Relaxed surfaces of KBO2 (R-3c)

Miller indices refer to the conventional cell with roughly a = 12.8 Å, c = 7.3 Å. A slab's termination, or an adsorbate's site, needn't be the most stable one. Unless it was free, the lattice is the bulk crystal's, which may come from another functional.

A (10-11) slab (12 B, 12 K and 24 O atoms), relaxed in r2SCAN:
48
Lattice="7.7489 0 0 -2.7481 7.2452 0 0 0 27.2579" pbc="T T F"
O 4.467 4.006 8.032
B 4.499 5.211 8.509
O 3.371 6.056 8.602
K 0.743 5.894 8.831
K 2.851 2.319 8.985
O -2.044 5.76 9.069
B 6.099 0.071 9.206
O 5.002 0.784 9.328
K 6.393 3.093 9.52
O 7.344 0.535 9.714
B -1.987 6.987 9.747
O 1.85 0.143 10.377
O 1.113 3.959 10.67
B 2.17 4.358 11.348
O 3.349 3.586 11.434
K 4.049 0.973 11.819
K 0.226 1.648 12.106
O 5.609 3.254 12.141
B 4.524 3.995 12.105
O 2.191 5.584 12.057
K -0.542 5.501 12.463
O 4.464 5.257 12.734
B 3.318 6.084 12.753
O 3.309 7.235 13.387
O 2.187 0.728 13.871
B 2.178 1.879 14.505
O 1.032 2.706 14.523
K 6.038 2.462 14.795
O -0.113 4.709 15.116
O 3.305 2.379 15.201
B 0.972 3.967 15.153
K 5.27 6.315 15.152
K 1.447 6.99 15.439
O 2.147 4.377 15.824
B 3.326 3.605 15.91
O 4.383 4.004 16.588
O 6.394 0.575 16.881
O 0.901 0.182 17.544
B -0.266 0.976 17.511
K -0.897 4.87 17.738
O 0.494 7.179 17.929
B 2.145 0.647 18.052
O -0.208 2.203 18.189
K 2.645 5.644 18.273
K 4.753 2.069 18.427
O 2.125 1.907 18.656
B 0.997 2.752 18.749
O 1.029 3.957 19.226

A (01-12) slab (18 B, 18 K and 36 O atoms), relaxed in r2SCAN:
72
Lattice="7.7489 0 0 0 12.7546 0 0 0 25.4567" pbc="T T F"
K 2.722 2.589 7.855
K 6.596 3.788 7.855
O 5.068 1.624 8.394
O 1.194 4.753 8.394
B 6.086 0.868 8.76
B 2.212 5.51 8.76
O 2.14 6.896 8.911
O 6.015 12.236 8.911
O 7.356 1.457 9.052
O 3.481 4.92 9.052
K 7.308 7.498 9.285
B 3.198 7.738 9.341
B 7.073 11.394 9.341
K 3.433 11.634 9.285
O 3.081 9.022 9.52
O 6.955 10.11 9.52
B 0.71 0.716 9.559
B 4.585 5.661 9.559
O 4.424 7.049 9.616
O 0.55 12.083 9.616
O 1.823 1.323 9.93
O 5.697 5.054 9.93
K 4.093 2.826 10.802
K 0.219 3.551 10.802
K 5.196 9.146 11.248
K 1.321 9.986 11.248
O 7.672 7.708 11.957
O 3.798 11.423 11.957
B 1.004 7.063 12.328
B 4.879 12.069 12.328
O 4.921 0.734 12.365
O 1.047 5.643 12.365
K 2.185 0.745 12.728
B 6.059 1.48 12.728
O 6.059 2.799 12.728
O 2.185 3.578 12.728
B 2.185 4.897 12.728
K 6.059 5.632 12.728
O 2.185 7.719 12.728
O 6.059 11.413 12.728
O 7.198 0.734 13.091
O 3.323 5.643 13.091
B 3.365 7.063 13.128
B 7.24 12.069 13.128
O 4.447 7.708 13.5
O 0.572 11.423 13.5
K 6.923 9.146 14.209
K 3.048 9.986 14.209
K 0.277 2.826 14.655
K 4.151 3.551 14.655
O 2.547 1.323 15.527
O 6.421 5.054 15.527
O 7.694 7.049 15.84
O 3.82 12.083 15.84
B 3.66 0.716 15.897
B 7.534 5.661 15.897
O 1.289 9.022 15.937
O 5.163 10.11 15.937
B 1.171 7.738 16.116
B 5.046 11.394 16.116
K 4.811 7.498 16.171
K 0.937 11.634 16.171
O 4.763 1.457 16.405
O 0.889 4.92 16.405
O 2.229 6.896 16.546
O 6.104 12.236 16.546
B 6.032 0.868 16.696
B 2.158 5.51 16.696
O 7.05 1.624 17.063
O 3.176 4.753 17.063
K 1.648 2.589 17.601
K 5.523 3.788 17.601

A (0001) slab (30 B, 30 K and 60 O atoms), relaxed in r2SCAN:
120
Lattice="12.7546 0 0 6.3773 11.0458 0 0 0 26.4149" pbc="T T F"
B 1.441 0.027 7.835
B 12.011 1.235 7.835
O 13.417 1.211 7.812
B 5.68 9.784 7.835
O 7.095 9.867 7.812
O 17.752 11.014 7.812
O 2.753 0.081 7.946
O 11.308 2.344 7.946
K 10.179 4.603 7.852
K 16.434 6.514 7.852
O 5.071 8.621 7.946
K 11.651 10.975 7.852
O 12.172 6.111 8.942
O 14.131 7.486 8.942
O 11.961 8.495 8.942
K 9.241 0.976 8.991
K 2.602 2.555 8.991
O 14.352 5.113 9.024
B 13.585 6.177 8.971
O 10.007 7.106 9.024
B 11.311 7.238 8.971
K 7.289 7.515 8.991
B 13.367 8.677 8.971
O 13.905 9.872 9.024
O 7.043 2.47 10.045
O 4.995 3.711 10.045
O 7.094 4.864 10.045
O 4.95 1.325 10.114
B 5.628 2.447 10.076
O 9.133 3.624 10.114
B 7.822 3.65 10.076
B 5.683 4.949 10.076
O 5.05 6.097 10.114
K 12.125 3.652 10.183
K 16.283 8.675 10.183
K 9.855 9.764 10.183
O 9.998 0.036 11.444
K 7.11 0.056 11.412
O 1.409 2.37 11.444
K 2.871 4.86 11.412
K 9.151 6.13 11.412
O 7.725 8.64 11.444
B 11.314 0.02 11.482
B 0.738 1.238 11.482
O 12.081 1.206 11.5
B 7.08 9.788 11.482
O 18.425 9.86 11.5
O 7.758 11.026 11.5
K 3.606 1.153 12.58
K 9.953 2.546 12.58
O 11.384 4.971 12.576
B 12.038 6.11 12.567
O 13.451 6.17 12.568
K 5.573 7.347 12.58
O 11.372 7.358 12.568
B 14.199 7.37 12.567
O 15.512 7.374 12.576
B 12.027 8.611 12.567
O 13.441 8.564 12.568
O 11.367 9.747 12.576
O 7.765 1.299 13.839
B 7.105 2.434 13.848
O 5.691 2.482 13.847
O 3.62 3.672 13.839
B 4.933 3.676 13.848
O 7.76 3.688 13.847
K 13.559 3.699 13.834
O 5.681 4.876 13.847
B 7.094 4.936 13.848
O 7.748 6.075 13.839
K 9.179 8.5 13.834
K 15.526 9.893 13.834
O 11.374 0.019 14.915
O 0.707 1.186 14.915
B 12.051 1.258 14.933
O 7.051 9.84 14.915
B 18.394 9.808 14.933
B 7.818 11.026 14.933
O 11.407 2.405 14.97
K 9.981 4.916 15.003
K 16.261 6.186 15.003
O 17.723 8.676 14.97
O 9.134 11.01 14.97
K 12.022 10.99 15.003
K 9.277 1.281 16.232
K 2.849 2.371 16.232
K 7.006 7.393 16.232
O 14.082 4.949 16.301
B 13.449 6.097 16.339
O 9.999 7.422 16.301
B 11.31 7.396 16.339
B 13.504 8.599 16.339
O 14.182 9.721 16.301
O 12.038 6.182 16.37
O 14.137 7.335 16.37
O 12.089 8.576 16.37
O 5.227 1.174 17.391
B 5.764 2.369 17.444
K 11.843 3.531 17.424
B 7.821 3.808 17.444
O 9.125 3.94 17.391
B 5.547 4.869 17.444
O 4.78 5.932 17.391
K 16.53 8.491 17.424
K 9.891 10.07 17.424
O 7.171 2.551 17.472
O 5.001 3.56 17.472
O 6.96 4.935 17.472
O 14.061 2.425 18.469
O 7.824 8.702 18.469
O 16.379 10.965 18.469
O 1.38 0.032 18.603
K 7.481 0.07 18.563
O 12.037 1.179 18.603
B 13.452 1.262 18.58
K 2.698 4.532 18.563
K 8.953 6.443 18.563
O 5.715 9.835 18.603
B 7.121 9.811 18.58
B 17.691 11.019 18.58

A (12-32) slab (24 B, 24 K and 48 O atoms), relaxed in r2SCAN:
96
Lattice="8.8035 0 0 -3.9657 14.1181 0 0 0 27.3107" pbc="T T F"
O 4.228 11.446 8.274
K -3.546 13.864 8.262
O 4.191 5.853 8.605
O 2.948 3.793 8.847
K 6.73 6.149 8.817
B 5.242 10.969 8.941
B 4.062 4.623 9.016
O 1.759 1.734 9.166
K 1.916 10.926 9.165
O -2.388 11.751 9.16
B 2.804 2.508 9.364
O 5.272 9.684 9.54
O 5.161 4.023 9.754
K -0.552 2.659 9.934
B -1.268 11.345 9.885
O 3.875 2.06 10.217
B -2.433 9.16 10.234
O -0.255 12.132 10.175
O -1.289 9.994 10.337
K 3.685 7.634 10.377
B 5.016 2.835 10.485
O -0.226 5.322 10.607
O 6.372 7.947 10.759
K 1.468 13.976 10.938
O 4.238 14.063 10.957
K 2.2 0.168 11.3
K 0.21 7.932 11.318
O 5.929 2.463 11.373
B 0.78 4.968 11.375
O 3.203 11.941 11.374
B 4.24 12.889 11.55
O 2.277 9.751 11.613
O 1.836 5.846 11.713
B 3.207 10.638 11.914
O 0.842 3.685 11.971
K 6.24 5.204 12.006
O 5.265 12.496 12.446
B 2.91 5.509 12.561
K -0.075 10.926 12.683
B 1.874 3.25 12.827
O 3.873 6.36 12.849
O 4.254 10.352 12.818
O 2.892 4.196 13.092
B 5.311 11.247 13.106
K 7.914 1.838 13.158
O 1.872 2.05 13.371
O 0.306 13.566 13.368
K 5.921 8.22 13.513
K 4.626 2.162 13.797
O -0.128 8.331 13.94
O -2.527 10.933 13.943
O -1.148 6.185 14.218
K 2.634 8.543 14.152
B 1.27 13.253 14.205
O 6.294 0.029 14.493
O 6.674 4.022 14.462
B -0.13 7.131 14.484
K -2.146 13.574 14.627
B -1.166 4.872 14.75
O 1.317 12.004 14.865
K 4.307 5.177 15.304
O 0.902 6.696 15.339
B 3.375 13.861 15.397
O -0.092 4.535 15.598
O 8.27 0.63 15.698
B 2.341 11.611 15.761
B 0.964 5.413 15.936
O 4.619 7.918 15.938
O 3.379 12.559 15.937
K 1.534 2.45 15.992
K -0.455 10.213 16.01
O 2.344 10.436 16.353
K 5.113 10.524 16.373
O 4.175 2.435 16.552
O 1.97 5.059 16.704
B 5.531 7.546 16.826
K 6.863 2.747 16.934
O 3.033 0.387 16.974
B 4.177 1.221 17.077
O -2.131 8.322 17.093
O -1.967 12.368 17.136
K 2.296 7.723 17.377
B -0.954 13.154 17.426
O 5.387 6.358 17.557
O 5.275 0.698 17.77
B -1.06 7.873 17.946
O -0.015 8.648 18.145
K 4.665 13.573 18.146
O 0.167 12.748 18.151
B 6.485 5.759 18.295
B 1.34 13.53 18.37
K 3.818 4.232 18.494
O -1.204 6.588 18.464
O 6.357 4.529 18.706
K 1.324 10.636 19.049
O 2.354 13.054 19.036
